Relaxed structures: Cmcm NiB(111) on Fm-3m Cu(100)

4 cells of NiB(111) on 10 of Cu(100), with [11-2] along [011]; the film is strained by +4.1% and −2.9% in the plane and −0.5% along its normal. The learned potential PET-MAD placed the film on the substrate, for up to three pairs of terminations. DFT then relaxed up to 6 Å on each side of the interface, with the rest of the substrate held and the rest of the film rigid, and the same atoms of each slab alone.

The interface (48 B, 70 Cu and 48 Ni atoms), relaxed in r2SCAN+rVV10:
166
Lattice="5.0479 0 0 0 12.6197 0 0 0 35.84" pbc="T T F"
Cu 0 2.523 6.563
Cu 2.524 2.523 6.563
Cu 0 5.047 6.563
Cu 2.524 5.047 6.563
Cu 0 7.571 6.563
Cu 2.524 7.571 6.563
Cu 0 10.095 6.563
Cu 2.524 10.095 6.563
Cu 0 12.618 6.563
Cu 2.524 12.618 6.563
Cu 1.261 1.261 8.281
Cu 3.785 1.261 8.281
Cu 1.261 3.784 8.281
Cu 3.785 3.784 8.281
Cu 1.261 6.308 8.281
Cu 3.785 6.308 8.281
Cu 1.261 8.832 8.281
Cu 3.785 8.832 8.281
Cu 1.261 11.356 8.281
Cu 3.785 11.356 8.281
Cu 0.001 0.001 10.059
Cu 2.525 0.001 10.059
Cu 0.001 2.525 10.059
Cu 2.525 2.525 10.059
Cu 0.001 5.049 10.059
Cu 2.525 5.049 10.059
Cu 0.001 7.573 10.059
Cu 2.525 7.573 10.059
Cu 0.001 10.097 10.059
Cu 2.525 10.097 10.059
Cu 1.262 1.262 11.813
Cu 3.786 1.262 11.813
Cu 1.262 3.786 11.813
Cu 3.786 3.786 11.813
Cu 1.262 6.31 11.813
Cu 3.786 6.31 11.813
Cu 1.262 8.834 11.813
Cu 3.786 8.834 11.813
Cu 1.262 11.358 11.813
Cu 3.786 11.358 11.813
Cu 0.015 2.516 13.563
Cu 2.526 2.524 13.565
Cu 2.568 5.05 13.574
Cu 0.041 5.059 13.567
Cu 0.019 7.578 13.587
Cu 2.547 7.584 13.577
Cu 2.497 10.097 13.596
Cu 5.018 10.096 13.593
Cu 2.488 12.606 13.581
Cu 5.017 12.606 13.582
Cu 3.745 1.257 15.296
Cu 1.311 3.787 15.324
Cu 3.875 3.782 15.31
Cu 1.366 6.318 15.331
Cu 1.228 1.26 15.356
Cu 3.861 6.303 15.353
Cu 1.246 8.839 15.362
Cu 3.772 8.831 15.383
Cu 1.173 11.362 15.383
Cu 3.698 11.355 15.392
Cu 4.9 0.075 17.047
Cu 2.575 2.498 17.011
Cu 2.7 4.943 17.121
Cu 0.221 5.107 17.116
Cu 0.068 7.586 17.095
Cu 2.406 10.088 17.094
Cu 0.003 2.616 17.211
Cu 2.623 7.444 17.228
Cu 2.367 0.028 17.325
Cu 4.953 10.071 17.316
B 3.236 3.494 18.71
B 0.717 6.573 18.743
B 0.712 0.312 18.835
B 3.247 9.723 18.848
Ni 1.539 2.215 19.143
Ni 4.056 5.399 19.141
Ni 1.511 8.554 19.063
Ni 4.04 11.662 19.089
Ni 4.093 1.55 19.31
B 4.92 3.479 19.358
Ni 1.579 4.718 19.361
B 2.386 6.646 19.382
Ni 4.094 7.868 19.396
Ni 1.565 11.027 19.36
B 2.399 0.31 19.46
B 4.919 9.779 19.462
B 2.525 1.542 20.78
B 5.035 4.679 20.767
B 2.484 7.854 20.766
B 5.026 11.017 20.782
Ni 0.772 0.343 20.942
Ni 3.298 3.487 20.909
Ni 0.762 6.634 20.92
Ni 3.288 9.798 20.947
Ni 0.833 2.843 21.404
Ni 3.343 5.999 21.402
Ni 0.827 9.143 21.386
Ni 3.361 12.3 21.392
B 4.168 1.611 21.482
B 1.636 4.758 21.49
B 4.15 7.913 21.5
B 1.635 11.073 21.495
B 4.264 2.851 22.764
B 1.737 6.002 22.769
B 4.265 9.154 22.777
B 1.744 12.312 22.774
Ni 2.547 1.616 22.916
Ni 0.017 4.769 22.909
Ni 2.536 7.923 22.91
Ni 0.017 11.079 22.916
Ni 0.088 0.96 23.33
Ni 2.612 4.115 23.33
Ni 0.088 7.269 23.33
Ni 2.612 10.425 23.33
B 0.898 2.877 23.481
B 3.422 6.032 23.481
B 0.898 9.187 23.481
B 3.422 12.342 23.481
B 3.52 0.946 24.754
B 0.996 4.101 24.754
B 3.52 7.256 24.754
B 0.996 10.411 24.754
Ni 4.328 2.865 24.904
Ni 1.804 6.02 24.904
Ni 4.328 9.175 24.904
Ni 1.804 12.33 24.904
Ni 1.873 2.217 25.331
Ni 4.397 5.372 25.331
Ni 1.873 8.527 25.331
Ni 4.397 11.682 25.331
B 0.151 0.991 25.453
B 2.675 4.146 25.453
B 0.151 7.3 25.453
B 2.675 10.455 25.453
B 0.251 2.236 26.738
B 2.775 5.391 26.738
B 0.251 8.546 26.738
B 2.775 11.7 26.738
Ni 3.604 0.981 26.842
Ni 1.08 4.136 26.842
Ni 3.604 7.291 26.842
Ni 1.08 10.446 26.842
Ni 1.097 0.342 27.231
Ni 3.621 3.497 27.231
Ni 1.097 6.652 27.231
Ni 3.621 9.807 27.231
B 1.91 2.284 27.483
B 4.434 5.439 27.483
B 1.91 8.594 27.483
B 4.434 11.749 27.483
B 4.544 0.356 28.918
Ni 0.289 2.268 28.859
B 2.02 3.51 28.918
Ni 2.813 5.423 28.859
B 4.544 6.665 28.918
Ni 0.289 8.578 28.859
B 2.02 9.82 28.918
Ni 2.813 11.732 28.859
Ni 2.839 1.611 29.149
Ni 0.315 4.766 29.149
Ni 2.839 7.921 29.149
Ni 0.315 11.075 29.149
B 1.212 0.366 29.339
B 3.735 3.521 29.339
B 1.212 6.675 29.339
B 3.735 9.83 29.339

The strained slab of Cmcm NiB(111) alone (48 B and 48 Ni atoms), relaxed in r2SCAN+rVV10:
96
Lattice="5.0479 0 0 0 12.6197 0 0 0 24" pbc="T T F"
B 0.722 0.285 6.757
B 3.246 3.44 6.757
B 0.722 6.595 6.757
B 3.246 9.749 6.757
Ni 1.603 2.198 6.959
Ni 4.127 5.353 6.959
Ni 1.603 8.508 6.96
Ni 4.127 11.663 6.959
B 2.441 0.303 7.179
Ni 4.173 1.552 7.24
B 4.965 3.458 7.179
Ni 1.649 4.707 7.24
B 2.441 6.612 7.18
Ni 4.173 7.862 7.24
B 4.965 9.767 7.179
Ni 1.649 11.017 7.24
B 2.551 1.528 8.604
B 0.027 4.683 8.604
B 2.551 7.838 8.604
B 0.027 10.992 8.604
Ni 0.817 0.321 8.867
Ni 3.341 3.476 8.867
Ni 0.817 6.631 8.867
Ni 3.341 9.786 8.867
Ni 0.862 2.833 9.267
Ni 3.386 5.989 9.267
Ni 0.862 9.143 9.267
Ni 3.386 12.298 9.267
B 4.201 1.593 9.373
B 1.677 4.748 9.373
B 4.201 7.903 9.373
B 1.677 11.058 9.373
B 4.298 2.835 10.66
B 1.774 5.99 10.66
B 4.298 9.145 10.66
B 1.774 12.3 10.66
Ni 2.57 1.607 10.776
Ni 0.045 4.762 10.776
Ni 2.57 7.917 10.776
Ni 0.046 11.072 10.776
Ni 0.118 0.954 11.214
Ni 2.642 4.109 11.214
Ni 0.118 7.264 11.214
Ni 2.642 10.419 11.214
B 0.927 2.872 11.365
B 3.451 6.027 11.365
B 0.927 9.181 11.365
B 3.451 12.336 11.365
B 3.549 0.941 12.638
B 1.025 4.096 12.638
B 3.549 7.251 12.638
B 1.025 10.406 12.638
Ni 4.357 2.86 12.788
Ni 1.833 6.015 12.788
Ni 4.357 9.169 12.788
Ni 1.833 12.325 12.788
Ni 1.903 2.212 13.215
Ni 4.427 5.367 13.215
Ni 1.903 8.522 13.215
Ni 4.427 11.677 13.215
B 0.18 0.985 13.337
B 2.704 4.14 13.337
B 0.18 7.295 13.337
B 2.704 10.45 13.337
B 0.28 2.231 14.622
B 2.804 5.385 14.622
B 0.28 8.54 14.622
B 2.804 11.695 14.622
Ni 3.633 0.976 14.726
Ni 1.109 4.131 14.726
Ni 3.633 7.285 14.726
Ni 1.109 10.441 14.726
Ni 1.126 0.337 15.116
Ni 3.65 3.492 15.116
Ni 1.126 6.646 15.116
Ni 3.65 9.801 15.116
B 1.939 2.279 15.367
B 4.463 5.434 15.367
B 1.939 8.589 15.367
B 4.463 11.743 15.367
Ni 0.318 2.262 16.743
Ni 2.842 5.417 16.743
Ni 0.318 8.572 16.743
Ni 2.842 11.727 16.743
B 4.573 0.35 16.802
B 2.049 3.505 16.802
B 4.573 6.66 16.802
B 2.049 9.815 16.802
Ni 2.868 1.606 17.033
Ni 0.344 4.76 17.033
Ni 2.868 7.915 17.033
Ni 0.344 11.07 17.033
B 1.241 0.36 17.223
B 3.765 3.515 17.223
B 1.241 6.67 17.223
B 3.765 9.825 17.223
